Relaxed surfaces of YGaAl (P63/mmc)

Miller indices refer to the conventional cell with roughly a = 4.4 Å, c = 14.6 Å. A slab's termination, or an adsorbate's site, needn't be the most stable one. Unless it was free, the lattice is the bulk crystal's, which may come from another functional.

A (0001) slab (4 Al, 4 Ga and 4 Y atoms), relaxed in PBEsol with the first 6 atoms held:
12
Lattice="4.3747 0 0 -2.1874 3.7886 0 0 0 28.0617" pbc="T T F"
Y 0 0 11.265
Al 2.187 1.263 12.973
Ga 0 2.526 13.182
Y 0 0 14.88
Ga 2.187 1.263 16.577
Al 0 2.526 16.787
Y 0 0 7.686
Ga 0 2.526 9.185
Al 2.187 1.263 9.496
Y 0 0 18.514
Ga 2.187 1.263 19.979
Al 0 2.526 20.064

A (0001) slab (4 Al, 4 Ga and 4 Y atoms), relaxed in PBEsol with the first 6 atoms held:
12
Lattice="4.3747 0 0 -2.1874 3.7886 0 0 0 28.0518" pbc="T T F"
Ga 0 2.526 11.255
Al 2.187 1.263 11.464
Y 0 0 13.172
Al 2.187 1.263 14.88
Ga 0 2.526 15.089
Y 0 0 16.787
Al 0 2.526 7.941
Ga 2.187 1.263 8.103
Y 0 0 9.539
Al 0 2.526 18.65
Ga 2.187 1.263 18.787
Y 0 0 20.375

A (10-13) slab (32 Al, 32 Ga and 32 Y atoms), relaxed in PBEsol:
96
Lattice="4.3747 0 0 0 36.7838 0 0 0 27.327" pbc="T T F"
Y 0 6.019 7.715
Ga 2.187 4.06 7.928
Ga 2.187 8.235 8.073
Ga 2.187 17.126 8.271
Y 0 19.058 8.267
Y 2.187 0.788 8.525
Al 2.187 21.415 8.485
Ga 0 35.661 8.665
Al 0 3.136 8.87
Al 0 11.678 8.92
Y 2.187 13.7 9.078
Al 0 16.106 9.17
Al 2.187 30.369 9.257
Y 0 32.321 9.368
Al 0 25.012 9.637
Al 2.187 34.7 9.615
Ga 2.187 10.548 9.738
Y 2.187 26.993 9.823
Al 2.187 6.328 9.881
Ga 0 29.347 10.119
Y 0 8.451 10.158
Ga 2.187 23.76 10.235
Ga 2.187 19.575 10.393
Y 0 21.688 10.566
Ga 0 1.22 10.654
Ga 0 5.45 10.873
Y 2.187 3.314 11.012
Ga 0 14.244 11.017
Y 2.187 16.543 11.273
Al 0 18.7 11.359
Ga 2.187 32.753 11.389
Al 2.187 0.291 11.611
Y 0 34.963 11.72
Al 0 27.448 11.83
Y 0 11.391 12.017
Al 2.187 9.269 12.134
Al 2.187 13.711 12.282
Y 2.187 29.749 12.318
Al 2.187 22.438 12.598
Al 0 32.092 12.563
Y 0 24.517 12.699
Y 2.187 6.277 12.97
Ga 2.187 26.83 12.977
Al 0 4.178 13.087
Ga 0 8.533 13.264
Ga 0 17.239 13.417
Y 2.187 19.339 13.53
Ga 0 21.423 13.514
Y 0 1.056 13.797
Ga 2.187 35.755 13.813
Ga 2.187 3.155 13.91
Ga 2.187 11.861 14.063
Al 2.187 16.217 14.24
Y 0 14.117 14.357
Ga 0 30.348 14.35
Y 2.187 32.661 14.628
Al 0 34.74 14.729
Al 2.187 25.086 14.764
Al 0 6.684 15.045
Y 0 27.429 15.009
Al 0 11.125 15.193
Y 2.187 9.004 15.31
Al 2.187 29.73 15.497
Y 2.187 22.215 15.607
Al 0 20.103 15.716
Ga 0 24.425 15.938
Al 2.187 1.694 15.968
Y 0 3.852 16.054
Ga 2.187 6.15 16.31
Y 0 17.08 16.315
Ga 2.187 14.945 16.454
Ga 2.187 19.175 16.673
Y 2.187 35.49 16.761
Ga 0 0.819 16.934
Ga 0 33.418 17.092
Y 2.187 11.944 17.169
Ga 2.187 27.832 17.208
Al 0 14.067 17.446
Y 0 30.186 17.504
Ga 0 9.846 17.589
Al 0 22.478 17.712
Al 2.187 32.167 17.69
Y 2.187 24.857 17.959
Al 0 26.809 18.07
Al 2.187 4.289 18.157
Y 0 6.695 18.249
Al 2.187 8.716 18.407
Al 2.187 17.258 18.457
Ga 2.187 21.517 18.662
Y 0 19.606 18.802
Al 0 35.763 18.842
Y 2.187 1.336 19.06
Ga 0 3.269 19.056
Ga 0 12.16 19.254
Ga 0 16.334 19.399
Y 2.187 14.376 19.612

A (11-28) slab (32 Al, 32 Ga and 32 Y atoms), relaxed in PBEsol:
96
Lattice="7.5773 0 0 0 22.7 0 0 0 25.2223" pbc="T T F"
Y 7.523 1.416 7.8
Y 0 7.093 7.8
Y 0.055 12.766 7.8
Y 0 18.443 7.8
Al 6.316 4.416 7.91
Ga 1.233 10.1 7.945
Al 6.308 10.108 7.917
Al 1.262 15.766 7.91
Al 1.269 21.458 7.917
Ga 6.344 21.45 7.945
Ga 1.241 4.451 7.958
Ga 6.336 15.801 7.958
Y 3.777 5.363 8.984
Y 3.743 11.039 8.992
Y 3.801 16.713 8.984
Y 3.835 22.389 8.992
Ga 5.059 2.556 9.155
Al 2.516 8.263 9.184
Ga 2.519 13.906 9.155
Al 5.061 19.613 9.184
Al 2.512 2.644 9.283
Ga 5.065 8.302 9.271
Al 5.065 13.994 9.283
Ga 2.512 19.652 9.271
Ga 1.282 0.683 10.389
Al 6.286 6.356 10.421
Ga 6.295 12.033 10.389
Al 1.291 17.706 10.421
Al 6.297 0.749 10.523
Ga 1.275 6.434 10.513
Al 1.281 12.099 10.523
Ga 6.302 17.784 10.513
Y 0.006 9.173 10.649
Y 7.572 20.523 10.649
Y 7.541 3.502 10.652
Y 0.036 14.852 10.652
Al 2.536 4.617 11.762
Ga 2.519 10.323 11.831
Al 5.041 15.967 11.762
Ga 5.058 21.673 11.831
Al 5.044 10.39 11.873
Al 2.533 21.74 11.873
Y 3.805 1.829 11.966
Ga 5.056 4.768 11.967
Y 3.764 7.505 11.964
Y 3.772 13.179 11.966
Ga 2.521 16.118 11.967
Y 3.814 18.855 11.964
Y 0.017 0.183 13.256
Al 6.322 2.972 13.35
Y 0.025 5.857 13.259
Ga 6.31 8.595 13.255
Y 7.561 11.533 13.256
Al 1.255 14.322 13.35
Y 7.552 17.207 13.259
Ga 1.268 19.945 13.255
Ga 1.269 3.039 13.391
Ga 6.308 14.389 13.391
Al 1.253 8.745 13.46
Al 6.325 20.095 13.46
Y 3.783 4.189 14.573
Y 3.825 9.86 14.57
Y 3.794 15.539 14.573
Y 3.753 21.21 14.57
Al 2.508 1.263 14.7
Ga 2.513 6.928 14.709
Al 5.069 12.613 14.7
Ga 5.064 18.278 14.709
Ga 5.071 1.329 14.834
Al 5.08 7.006 14.801
Ga 2.507 12.679 14.834
Al 2.498 18.356 14.801
Al 1.276 10.718 15.939
Al 6.301 22.068 15.939
Al 1.272 5.099 16.039
Ga 6.301 5.061 15.951
Ga 1.276 16.411 15.951
Al 6.305 16.449 16.039
Ga 6.307 10.807 16.067
Ga 1.27 22.157 16.067
Y 0.046 2.323 16.23
Y 0.012 7.999 16.239
Y 7.531 13.673 16.23
Y 7.565 19.349 16.239
Ga 2.555 3.262 17.278
Al 5.058 3.255 17.305
Ga 2.548 8.911 17.264
Al 5.05 8.946 17.312
Al 2.519 14.605 17.305
Ga 5.022 14.612 17.278
Al 2.527 20.296 17.312
Ga 5.03 20.261 17.264
Y 3.734 0.597 17.423
Y 3.789 6.269 17.422
Y 3.843 11.947 17.423
Y 3.788 17.619 17.422

A (11-20) slab (20 Al, 20 Ga and 20 Y atoms), relaxed in PBEsol with the first 12 atoms held:
60
Lattice="7.5773 0 0 0 14.4595 0 0 0 24.0495" pbc="T T F"
Y 0 0 12.025
Ga 2.526 1.698 12.025
Al 5.052 1.907 12.025
Y 0 3.615 12.025
Al 5.052 5.323 12.025
Ga 2.526 5.532 12.025
Y 0 7.23 12.025
Ga 5.052 8.927 12.025
Al 2.526 9.137 12.025
Y 0 10.845 12.025
Al 2.526 12.552 12.025
Ga 5.052 12.762 12.025
Ga 2.47 1.963 7.501
Al 5.063 2.086 7.462
Al 5.063 5.144 7.462
Ga 2.47 5.267 7.501
Ga 5.108 9.193 7.501
Al 2.515 9.316 7.462
Al 2.515 12.374 7.462
Ga 5.108 12.496 7.501
Y 0 0 7.642
Y 0 7.23 7.642
Y 0.025 3.615 7.675
Y 7.553 10.845 7.675
Y 3.789 0 9.698
Y 3.789 7.23 9.698
Ga 6.283 1.713 9.777
Al 1.269 1.828 9.812
Al 1.269 5.402 9.812
Ga 6.283 5.517 9.777
Ga 1.295 8.943 9.777
Al 6.309 9.058 9.812
Al 6.309 12.632 9.812
Ga 1.295 12.746 9.777
Y 3.775 3.615 9.892
Y 3.803 10.845 9.892
Al 1.269 1.828 14.238
Y 3.775 3.615 14.157
Al 1.269 5.402 14.238
Al 6.309 9.058 14.238
Y 3.803 10.845 14.157
Al 6.309 12.632 14.238
Ga 6.283 1.713 14.272
Ga 6.283 5.517 14.272
Ga 1.295 8.943 14.272
Ga 1.295 12.746 14.272
Y 3.789 0 14.351
Y 3.789 7.23 14.351
Y 0 0 16.407
Y 0.025 3.615 16.375
Y 0 7.23 16.407
Y 7.553 10.845 16.375
Ga 2.47 1.963 16.549
Ga 2.47 5.267 16.549
Ga 5.108 9.193 16.549
Ga 5.108 12.496 16.549
Al 5.063 2.086 16.588
Al 5.063 5.144 16.588
Al 2.515 9.316 16.588
Al 2.515 12.374 16.588
